Relaxed surfaces of WLi2O4 (Fd-3m)

Miller indices refer to the conventional cell with roughly a = 8.5 Å. A slab's termination, or an adsorbate's site, needn't be the most stable one. Unless it was free, the lattice is the bulk crystal's, which may come from another functional.

A (100) slab (12 Li, 24 O and 6 W atoms), relaxed in r2SCAN:
42
Lattice="5.9702 0 0 0 5.9702 0 0 0 27.4046" pbc="T T F"
O 3.081 0.031 7.283
O 5.875 0.031 7.283
Li 1.493 0.824 7.527
W 4.478 0.022 8.337
O 1.493 1.449 9.426
O 4.478 1.523 9.353
O 4.478 4.492 9.365
Li 3.016 3.05 9.602
Li 5.939 3.05 9.602
O 1.493 4.508 9.599
W 1.493 0.033 10.537
O 0.029 0.05 11.562
O 2.956 0.05 11.562
Li 4.478 1.504 11.554
O 0.032 3.005 11.626
O 2.953 3.005 11.626
Li 4.478 4.545 11.555
W 1.493 3.018 12.653
Li 0 0.041 13.702
Li 2.985 0.041 13.702
O 1.493 1.565 13.681
O 4.478 1.565 13.723
O 1.493 4.478 13.676
O 4.478 4.478 13.729
W 4.478 3.018 14.752
O 3.014 0.05 15.843
O 5.941 0.05 15.843
O 3.017 3.005 15.779
O 5.939 3.005 15.779
Li 1.493 1.504 15.851
Li 1.493 4.545 15.85
W 4.478 0.033 16.868
Li 0.031 3.05 17.803
Li 2.954 3.05 17.803
O 4.478 4.508 17.805
O 4.478 1.449 17.979
O 1.493 4.492 18.04
O 1.493 1.523 18.051
W 1.493 0.022 19.067
Li 4.478 0.824 19.878
O 0.096 0.031 20.121
O 2.889 0.031 20.121

A (100) slab (12 Li, 24 O and 6 W atoms), relaxed in r2SCAN with the first 14 atoms held:
42
Lattice="5.9702 0 0 0 5.9702 0 0 0 26.3747" pbc="T T F"
O 3.021 0 11.642
O 5.934 0 11.642
Li 1.493 1.493 11.617
O 3.021 2.985 11.592
O 5.934 2.985 11.592
Li 1.493 4.478 11.617
W 4.478 0 12.672
O 4.478 1.457 13.702
Li 0 2.985 13.728
Li 2.985 2.985 13.728
O 4.478 4.514 13.702
O 1.493 1.457 13.753
O 1.493 4.514 13.753
W 1.493 0 14.783
O 3.793 0 7.316
O 5.162 0 7.316
O 0.024 2.985 7.306
O 2.961 2.985 7.306
Li 4.478 1.753 7.41
Li 4.478 4.217 7.41
W 1.493 2.985 8.297
O 1.493 1.512 9.327
O 1.493 4.458 9.327
Li 2.997 0 9.373
Li 5.958 0 9.373
O 4.478 1.538 9.537
O 4.478 4.432 9.537
W 4.478 2.985 10.561
O 0.025 0 15.809
O 2.96 0 15.809
Li 4.478 1.506 15.75
Li 4.478 4.464 15.75
O 0.04 2.985 15.915
O 2.946 2.985 15.915
W 1.493 2.985 16.963
Li 0.135 0 17.806
Li 2.85 0 17.806
O 1.493 1.483 17.924
O 1.493 4.487 17.924
O 4.478 1.505 18.147
O 4.478 4.465 18.147
W 4.478 2.985 19.064

A (110) slab (16 Li, 32 O and 8 W atoms), relaxed in r2SCAN with the first 22 atoms held:
56
Lattice="5.9702 0 0 0 8.4431 0 0 0 26.6803" pbc="T T F"
Li 0 0 11.848
Li 2.985 0 11.848
O 0.036 2.136 11.848
O 2.949 2.136 11.848
W 1.493 3.166 11.848
W 4.478 5.277 11.848
O 3.021 6.307 11.848
O 5.934 6.307 11.848
Li 4.478 2.111 13.34
O 1.493 4.196 13.304
O 4.478 4.247 13.304
Li 1.493 6.332 13.34
O 1.493 0.025 13.376
O 4.478 8.418 13.376
W 1.493 1.055 14.833
O 0.036 2.085 14.833
O 2.949 2.085 14.833
Li 0 4.222 14.833
Li 2.985 4.222 14.833
O 3.021 6.358 14.833
O 5.934 6.358 14.833
W 4.478 7.388 14.833
O 1.493 0.692 6.922
Li 4.478 2.219 7.293
O 4.478 0.36 7.522
Li 1.493 7.442 7.944
O 0.025 2.94 8.096
O 2.96 2.94 8.096
W 1.493 1.893 8.2
O 3.044 6.557 8.617
O 5.911 6.557 8.617
W 4.478 7.61 8.802
Li 0.023 4.62 9.147
Li 2.962 4.62 9.147
O 1.493 0.909 9.669
O 1.493 4.117 10.346
O 4.478 4.281 10.341
O 4.478 0.076 10.358
Li 4.478 2.164 10.54
Li 1.493 6.385 16.141
O 1.493 0.06 16.34
O 1.493 4.298 16.323
O 4.478 8.338 16.334
O 4.478 5.13 17.011
Li 3.008 0.399 17.533
Li 5.947 0.399 17.533
W 1.493 3.389 17.878
O 0.059 2.335 18.063
O 2.926 2.335 18.063
W 4.478 6.115 18.481
O 3.01 7.162 18.585
O 5.945 7.162 18.585
Li 4.478 3.22 18.736
O 1.493 4.581 19.158
Li 1.493 6.44 19.388
O 4.478 4.914 19.758

A (210) slab (24 Li, 48 O and 12 W atoms), relaxed in r2SCAN with the first 36 atoms held:
84
Lattice="8.4431 0 0 -4.2215 9.4397 0 0 0 27.8872" pbc="T T F"
W 1.055 4.248 11.584
O 2.085 2.866 12.044
O -0.025 7.54 12.021
Li 4.222 2.832 12.056
O 6.358 2.798 12.067
Li 2.111 7.552 12.056
O 4.247 7.563 12.09
W 7.388 1.416 12.528
Li 4.222 0 13
O 6.358 0.034 12.988
Li -2.111 4.72 13
O 0.025 4.708 12.965
O 4.196 4.731 13.034
O -2.136 9.405 13.011
W -3.166 8.024 13.472
O -0.025 1.877 13.909
Li 2.111 1.888 13.944
O -2.136 6.642 13.932
Li 0 6.608 13.944
O 4.247 1.899 13.978
O 2.136 6.574 13.955
W 3.166 5.192 14.416
O 6.307 3.742 14.899
Li 0 3.776 14.888
O 2.136 3.81 14.876
O -0.025 8.507 14.922
Li 2.111 8.496 14.888
O 4.247 8.484 14.853
W 5.277 2.36 15.36
Li 0 0.944 15.832
O 2.136 0.91 15.843
O 6.307 0.978 15.82
Li -2.111 5.664 15.832
O 4.196 5.652 15.797
O 0.025 5.675 15.866
W -1.055 8.968 16.304
O 4.227 3.007 7.38
O 4.493 0.046 8.216
O 2.365 4.887 8.348
Li 2.667 0.243 8.524
W 3.24 3.409 8.726
O 2.093 1.991 9.088
O 6.596 1.782 9.216
Li 1.75 6.433 9.244
O -0.129 6.692 9.304
Li 0.104 2.129 9.387
W 5.526 0.408 9.579
O 2.329 8.396 9.966
O -2.175 8.54 10.076
Li 6.326 3.635 10.18
O 4.322 3.768 10.153
O -0.019 3.802 10.258
Li 4.258 8.598 10.454
W -1.131 7.155 10.642
O 4.422 0.833 10.939
Li 2.174 1.035 11.022
O 2.099 5.629 11.124
O -2.169 5.758 11.051
O 0.01 0.962 11.166
Li 4.209 5.464 11.212
Li 4.201 7.694 16.632
O -2.11 7.588 16.734
O 4.29 2.807 16.761
O 2.12 7.482 16.833
O -0.504 2.938 17.074
W 1.071 6.112 17.267
Li 4.042 4.587 17.407
Li 6.354 0.26 17.704
O -0.043 9.383 17.735
O 4.122 9.35 17.819
O 2.113 4.795 17.875
O 5.915 4.823 18.101
Li 3.952 1.758 18.387
W 6.917 3.338 18.466
Li -1.954 6.585 18.554
O 0.019 6.63 18.598
O 5.905 1.916 18.863
Li 1.341 3.363 18.935
O 2.055 1.621 19.046
W 0.957 0.2 19.274
Li -0.365 8.32 19.342
O -2.225 8.198 19.573
O -0.366 3.68 19.734
O -0.066 0.45 20.629

A (111) slab (24 Li, 48 O and 12 W atoms), relaxed in r2SCAN with the first 34 atoms held:
84
Lattice="5.9702 0 0 0 10.3406 0 0 0 29.3638" pbc="T T F"
Li 0 1.723 12.245
Li 2.985 1.723 12.245
Li 4.478 4.309 12.245
Li 0 6.894 12.245
Li 2.985 6.894 12.245
Li 1.493 9.479 12.245
O 1.493 2.627 13.478
O 4.478 2.585 13.507
O 0.036 5.15 13.478
O 2.949 5.15 13.478
O 1.493 7.755 13.507
O 4.478 7.797 13.478
O 3.021 10.32 13.478
O 5.934 10.32 13.478
W 1.493 4.309 14.073
W 4.478 9.479 14.073
Li 1.493 0.862 14.682
Li 4.478 6.032 14.682
W 4.478 2.585 15.291
W 1.493 7.755 15.291
O 3.021 1.744 15.886
O 5.934 1.744 15.886
O 1.493 4.309 15.856
O 4.478 4.267 15.886
O 0.036 6.915 15.886
O 2.949 6.915 15.886
O 1.493 9.437 15.886
O 4.478 9.479 15.856
Li 0 0 17.119
Li 2.985 0 17.119
Li 1.493 2.585 17.119
Li 0 5.17 17.119
Li 2.985 5.17 17.119
Li 4.478 7.755 17.119
Li 4.495 0.849 7.844
Li 0.135 3.59 7.839
Li 0.04 8.549 7.895
O 0.108 1.742 8.215
O 1.516 9.57 8.394
O 3.016 1.665 8.497
O 4.586 4.331 8.555
O 3.121 6.832 8.576
O 0.008 6.891 8.603
O 4.617 9.542 8.662
O 1.553 4.246 8.777
W 1.503 0.888 8.994
W 4.537 6.009 9.182
Li 1.682 7.526 9.682
Li 4.323 2.768 9.819
W 4.477 9.496 10.45
W 1.514 4.293 10.523
O 1.417 0.882 10.772
O 4.45 0.842 11.02
O 0.026 3.446 11.043
O 4.485 6.014 10.977
O 2.994 8.652 10.973
O 2.983 3.434 11.093
O 1.508 6.006 11.051
O 5.908 8.662 11.077
O 4.45 0.882 18.344
O 5.908 3.402 18.287
O 1.508 6.058 18.313
O 0.026 8.618 18.321
O 2.983 8.63 18.271
O 2.994 3.412 18.391
O 4.485 6.05 18.387
O 1.417 0.841 18.592
W 1.514 7.771 18.841
W 4.477 2.568 18.914
Li 4.323 9.296 19.545
Li 1.682 4.538 19.682
W 4.537 6.055 20.182
W 1.503 0.836 20.37
O 1.553 7.818 20.586
O 4.617 2.522 20.702
O 0.008 5.173 20.761
O 3.121 5.232 20.788
O 4.586 7.733 20.809
O 3.016 0.058 20.866
O 1.516 2.495 20.97
O 0.108 10.322 21.149
Li 4.495 0.875 21.519
Li 0.04 3.515 21.469
Li 0.135 8.474 21.525
